Relaxed structures from a DFT study of these cases:
- an O vacancy with added 2 F near the interface of amorphous HfO2 on amorphous SiO2
- an O vacancy near the interface of amorphous HfO2 on amorphous SiO2

They can include metastable forms and reference structures, such as a clean host or a free molecule. Learned potentials proposed many of the starting structures, and made any amorphous part.

A periodic cell (F2Hf40O149Si35), relaxed in HSE06:
226
Lattice="11 0 0 0 11 0 0 0 24.3671" pbc="T T T"
O 7.016 3.609 0.097
Si 8.035 2.334 0.165
Hf 8.009 7.332 0.15
Hf 3.226 10.717 0.263
O 0.743 8.604 0.452
O 1.135 3.27 0.564
O 7.093 1.183 0.893
Hf 4.316 7.587 0.915
O 9.342 2.793 1.039
Hf 10.582 4.683 1.148
O 6.237 8.037 1.249
Hf 10.782 10.194 1.235
O 1.511 0.229 1.329
O 8.704 5.74 1.352
O 9.043 8.652 1.452
Hf 7.367 10.068 1.532
O 3.938 0.837 1.864
O 3.408 9.257 1.892
O 9.157 0.164 1.996
Hf 2.233 2.139 2.063
O 4.236 3.297 2.342
O 0.568 5.974 2.347
Hf 5.7 1.893 2.533
O 3.41 6.699 2.479
O 5.861 10.757 2.845
O 7.428 2.925 2.902
O 0.243 9.081 2.978
O 0.324 1.76 3.05
Hf 9.334 1.93 3.109
Hf 7.808 4.916 3.065
O 9.826 4.168 3.206
O 1.879 3.763 3.304
Hf 1.696 7.644 3.314
O 7.696 9.264 3.396
Hf 3.843 4.915 3.519
O 5.88 5.446 3.466
Hf 3.714 10.479 3.519
Hf 9.421 8.275 3.573
O 2.622 1.105 3.957
O 8.249 6.668 4.06
Hf 0.381 5.065 4.349
O 8.314 0.633 4.398
O 5.473 1.642 4.492
O 2.789 8.828 4.515
O 2.24 6.038 4.642
O 10.97 7.124 4.602
Hf 6.696 10.255 4.819
Hf 1.154 2.047 5.028
O 10.026 2.407 5.194
O 7.598 4.473 5.231
O 4.705 10.288 5.222
O 3.969 3.929 5.276
Hf 6.597 6.371 5.429
O 6.172 8.321 5.364
O 9.389 8.965 5.506
O 0.362 0.227 5.69
O 4.587 6.376 5.706
O 1.339 3.935 5.765
Hf 9.308 0.356 6.139
O 10.146 5.302 6.056
Hf 4.517 2.16 6.155
Hf 4.211 8.466 6.22
Hf 8.93 3.683 6.445
O 2.507 1.672 6.604
Hf 2.874 5.242 6.575
Hf 9.93 7.291 6.575
O 7.418 10.63 6.663
O 7.938 6.718 7.011
O 8.512 1.844 7.205
O 6.099 2.918 7.232
O 2.965 9.886 7.241
Hf 1.027 10.174 7.228
O 0.646 8.165 7.298
O 4.956 0.695 7.54
O 3.268 7.054 7.622
O 10.004 10.368 7.832
O 3.552 3.738 7.896
O 1.301 5.561 7.932
O 0.157 2.975 7.994
O 5.133 8.803 7.969
Hf 6.892 0.945 8.183
O 8.881 4.373 8.333
O 5.714 5.801 8.397
Hf 1.972 2.296 8.51
O 1.143 0.406 8.825
Hf 5.43 3.855 8.892
O 9.777 6.76 8.931
Hf 10.836 4.618 9.044
Hf 1.731 7.363 8.976
Hf 4.093 10.491 8.984
Hf 7.771 6.12 9.058
Hf 4.764 7.438 9.404
O 6.129 10.506 9.53
O 8.538 0.926 9.638
O 3.492 1.476 9.627
O 3.114 8.781 9.589
O 6.3 2.194 9.724
O 6.798 7.679 9.829
Hf 10.233 10.722 9.834
O 0.445 8.842 9.918
O 7.073 4.51 10.094
O 1.494 3.451 10.267
O 3.24 6.297 10.297
O 0.7 6.079 10.368
Hf 8.114 2.771 10.525
F 4.431 3.729 10.639
O 9.915 3.707 10.727
O 9.051 9.239 10.714
Hf 10.339 7.555 10.942
Hf 7.031 9.434 10.929
O 10.664 0.971 11.279
O 5.003 8.534 11.315
O 8.609 6.44 11.384
O 4.033 10.866 11.369
Hf 3.886 1.935 11.6
Hf 0.345 2.713 11.774
Hf 2.218 5.598 11.896
O 7.15 10.889 12.224
Si 4.148 9.544 12.28
O 7.861 2.405 12.393
O 2.109 1.56 12.489
F 3.139 3.845 12.506
O 0.837 7.146 12.463
O 5.379 1.781 12.845
O 7.164 8.121 12.838
O 0.664 4.466 12.937
Si 8.247 6.886 12.891
Si 6.905 1.258 13.03
O 2.713 9.202 12.953
O 9.633 7.659 13.329
O 3.318 6.393 13.351
O 5.145 9.712 13.575
O 0.258 2.378 13.95
O 7.768 5.794 13.939
Si 0.121 7.217 13.926
Si 1.542 1.395 14.028
Si 6.239 8.672 14.127
O 1.131 10.87 14.257
Si 1.943 9.484 14.357
Si 0.038 4.213 14.507
O 7.334 1.001 14.572
O 9.422 3.948 14.636
Si 4.275 6.266 14.621
O 5.505 7.344 14.63
O 4.851 4.75 14.727
O 0.813 8.405 14.731
O 0.053 5.898 14.778
O 2.713 1.833 15.017
O 7.284 9.398 15.122
Si 8.242 4.871 15.206
O 3.011 9.529 15.55
Si 7.742 10.889 15.648
O 7.04 3.969 15.795
O 0.692 3.873 15.971
Si 5.442 3.951 16.013
O 3.533 6.54 16.044
O 9.303 10.99 16.097
O 4.909 2.435 16.183
O 8.706 5.879 16.392
Si 3.413 1.916 16.474
O 0.404 1.385 16.887
O 6.964 0.167 17.025
Si 3.404 9.925 17.052
O 3.31 0.512 17.233
Si 0.948 2.904 17.22
O 4.943 9.596 17.315
Si 10.056 0.625 17.392
O 2.55 2.905 17.413
O 4.879 4.689 17.351
Si 4.268 6.185 17.446
O 5.58 7.086 17.663
Si 8.957 5.788 17.982
O 2.536 9.096 18.116
Si 6.204 10.229 18.067
O 9.189 1.747 18.189
O 8.833 4.26 18.441
O 10.335 6.5 18.426
O 10.361 10.494 18.511
O 0.247 3.329 18.617
O 3.234 6.526 18.629
O 7.066 8.968 18.593
O 7.846 6.522 18.847
Si 6.575 7.454 18.861
Si 9.696 3.049 19.012
Si 2.653 7.926 19.226
O 5.896 0.138 19.359
Si 10.677 7.21 19.842
O 1.204 7.657 19.784
Si 9.862 10.163 20.024
O 9.829 8.558 20.157
O 5.896 7.2 20.294
O 8.392 10.758 20.31
O 3.615 8.433 20.441
Si 6.934 0.391 20.569
O 9.502 2.883 20.613
O 7.068 1.977 20.791
O 10.432 6.152 21.052
O 10.872 10.861 21.095
Si 4.678 7.538 21.283
Si 8.213 2.788 21.587
O 3.885 6.219 21.767
O 6.282 10.741 21.877
O 7.649 4.245 21.98
O 0.99 7.497 22.519
O 5.363 8.355 22.515
Si 0.38 0.279 22.567
O 0.93 1.822 22.584
Si 10.619 6.571 22.614
O 2.526 4.067 22.795
O 5.118 4.158 22.773
Si 3.802 5.089 22.939
O 1.69 10.245 22.913
O 8.503 2.017 23
O 9.362 7.422 23.114
Si 6.091 9.703 23.063
Si 6.618 4.564 23.195
Si 1.877 2.768 23.524
Si 1.571 8.632 23.466
O 6.737 6.087 23.63
O 10.788 5.359 23.675
O 7.476 9.372 23.846
O 10.383 10.932 23.757
O 3.136 8.586 23.867
O 2.985 1.768 24.162
O 5.165 10.354 24.216
O 3.856 5.888 24.334

A periodic cell (Hf40O150Si35), relaxed in r2SCAN:
225
Lattice="11 0 0 0 11 0 0 0 24.3671" pbc="T T T"
O 3.863 5.849 0.016
O 7.01 3.636 0.088
Si 8.007 2.338 0.167
Hf 7.98 7.356 0.15
Hf 3.218 10.721 0.282
O 0.752 8.594 0.514
O 1.105 3.279 0.593
O 7.06 1.194 0.903
Hf 4.288 7.573 0.947
O 9.313 2.796 1.056
Hf 10.547 4.68 1.156
O 8.664 5.746 1.343
O 6.202 8.05 1.267
Hf 10.752 10.199 1.271
O 1.479 0.236 1.354
O 9.009 8.663 1.471
Hf 7.329 10.094 1.547
O 3.92 0.846 1.884
O 3.406 9.272 1.893
O 9.12 0.172 2.024
Hf 2.203 2.141 2.085
O 4.18 3.299 2.386
O 0.525 5.976 2.356
O 3.357 6.713 2.506
Hf 5.659 1.914 2.63
O 7.391 2.936 2.92
O 5.841 10.805 2.901
Hf 7.765 4.929 3.037
O 0.187 9.105 3.028
O 0.274 1.768 3.074
Hf 9.293 1.939 3.135
O 9.775 4.181 3.224
O 1.825 3.758 3.344
Hf 1.622 7.643 3.321
O 5.836 5.441 3.439
O 7.645 9.28 3.412
Hf 3.799 4.936 3.545
Hf 3.672 10.485 3.531
Hf 9.365 8.29 3.608
O 2.567 1.096 3.965
O 8.206 6.655 4.067
O 8.272 0.643 4.433
Hf 0.318 5.069 4.377
O 2.737 8.834 4.51
O 5.436 1.728 4.605
O 10.906 7.126 4.621
O 2.177 6.051 4.653
Hf 6.672 10.257 4.878
Hf 1.124 2.071 5.04
O 9.968 2.441 5.237
O 4.679 10.285 5.215
O 3.926 3.963 5.31
O 7.505 4.443 5.265
Hf 6.559 6.358 5.427
O 6.161 8.319 5.378
O 9.289 8.966 5.548
O 0.301 0.262 5.698
O 4.551 6.38 5.667
O 1.282 3.95 5.793
O 10.084 5.31 6.098
Hf 9.245 0.426 6.189
Hf 4.167 8.466 6.169
Hf 4.513 2.275 6.3
Hf 8.86 3.716 6.488
O 2.498 1.718 6.624
Hf 2.815 5.271 6.583
Hf 9.858 7.293 6.625
O 7.353 10.703 6.746
O 7.854 6.667 7.036
O 8.415 1.896 7.247
O 2.909 9.901 7.215
Hf 0.971 10.182 7.211
O 0.587 8.189 7.272
O 4.944 0.671 7.505
O 3.198 7.115 7.527
O 5.986 2.956 7.595
O 1.232 5.591 7.895
O 5.113 8.84 7.91
O 9.943 10.412 7.856
O 0.09 2.973 8.008
O 3.458 3.793 7.954
Hf 6.807 1.023 8.262
O 8.801 4.344 8.423
Hf 1.917 2.305 8.518
O 5.634 5.783 8.513
O 1.116 0.407 8.809
O 9.751 6.754 8.879
Hf 1.716 7.397 8.928
Hf 4.032 10.503 8.936
Hf 10.789 4.639 9.043
Hf 7.725 6.083 9.092
Hf 5.154 3.939 9.273
Hf 4.801 7.507 9.357
O 3.47 1.47 9.569
O 3.113 8.799 9.584
O 6.091 10.527 9.552
O 8.474 1.032 9.719
O 6.854 7.744 9.745
Hf 10.213 10.736 9.842
O 0.435 8.868 9.876
O 6.016 2.195 10.119
O 3.257 6.308 10.076
O 1.424 3.555 10.244
O 6.955 4.53 10.234
O 0.718 6.071 10.307
Hf 8.03 2.831 10.642
O 9.071 9.253 10.723
O 9.87 3.705 10.806
Hf 10.398 7.548 10.942
Hf 7.057 9.445 10.92
O 3.979 3.882 11.036
O 10.84 0.919 11.277
O 8.636 6.414 11.3
O 5.067 8.461 11.29
O 4.055 10.794 11.356
Hf 4.205 1.859 11.501
Hf 2.421 5.319 11.582
Hf 0.343 2.714 11.773
O 7.237 10.876 12.245
Si 4.215 9.466 12.254
O 2.363 1.887 12.446
O 0.941 7.132 12.352
O 7.929 2.39 12.51
Si 8.303 6.833 12.828
O 7.234 8.082 12.803
O 1 4.398 12.923
O 2.818 9.02 12.916
O 5.464 1.702 13.006
Si 6.998 1.2 13.13
O 3.482 6.049 13.118
O 9.715 7.571 13.243
O 5.229 9.655 13.543
Si 0.256 7.198 13.811
Si 1.764 1.48 13.929
O 0.386 2.352 13.924
O 7.819 5.731 13.869
O 1.395 10.927 14.019
Si 6.294 8.585 14.104
Si 2.032 9.472 14.263
O 9.588 3.968 14.467
Si 0.225 4.212 14.463
Si 4.353 6.079 14.461
O 5.525 7.234 14.522
O 4.981 4.585 14.645
O 0.827 8.465 14.616
O 7.454 0.887 14.651
O 0.243 5.891 14.696
O 2.849 1.897 15.018
Si 8.369 4.801 15.106
O 7.344 9.274 15.136
O 3.07 9.51 15.484
O 7.188 3.873 15.726
Si 7.875 10.743 15.69
O 3.54 6.372 15.854
O 0.768 3.861 15.968
Si 5.584 3.868 15.976
O 9.454 10.881 16.084
O 5.036 2.367 16.267
O 8.856 5.79 16.296
Si 3.503 1.904 16.5
O 0.497 1.361 16.883
Si 3.452 9.906 16.989
O 7.19 0.008 17.116
O 3.285 0.486 17.214
Si 1.028 2.887 17.22
O 5.017 9.678 17.207
O 5.019 4.705 17.259
Si 4.218 6.12 17.313
Si 10.152 0.584 17.384
O 2.636 2.91 17.425
O 5.388 7.172 17.66
Si 8.96 5.746 17.909
O 2.597 9.01 18.009
Si 6.236 10.193 18.102
O 9.267 1.72 18.154
O 8.874 4.232 18.428
O 10.275 6.524 18.428
O 3.095 6.388 18.451
O 10.443 10.476 18.535
O 0.304 3.317 18.608
O 7.714 6.437 18.6
Si 6.463 7.359 18.843
O 6.943 8.896 18.758
Si 9.749 3.025 18.996
Si 2.65 7.821 19.108
O 5.902 0.18 19.333
O 1.204 7.651 19.735
Si 10.67 7.213 19.837
Si 9.878 10.165 20.031
O 9.822 8.557 20.176
O 5.881 6.947 20.292
O 3.675 8.309 20.28
O 8.405 10.782 20.258
Si 6.95 0.426 20.543
O 9.537 2.871 20.603
O 7.092 2.013 20.761
O 10.433 6.153 21.052
O 10.866 10.855 21.128
Si 4.681 7.466 21.24
Si 8.238 2.805 21.579
O 3.814 6.234 21.819
O 6.32 10.787 21.869
O 7.676 4.267 21.976
O 5.367 8.391 22.395
O 0.965 7.513 22.537
Si 0.356 0.27 22.606
O 0.892 1.821 22.625
Si 10.601 6.575 22.619
O 5.118 4.174 22.745
O 2.506 4.062 22.821
O 8.498 2.025 23
Si 3.788 5.079 22.969
Si 6.076 9.718 23.02
O 1.675 10.244 22.962
O 9.343 7.43 23.12
Si 6.619 4.585 23.176
Si 1.563 8.621 23.509
Si 1.849 2.769 23.553
O 6.714 6.117 23.605
O 10.766 5.357 23.681
O 7.439 9.376 23.848
O 10.345 10.909 23.784
O 3.139 8.555 23.872
O 2.963 1.775 24.19
O 5.13 10.366 24.164
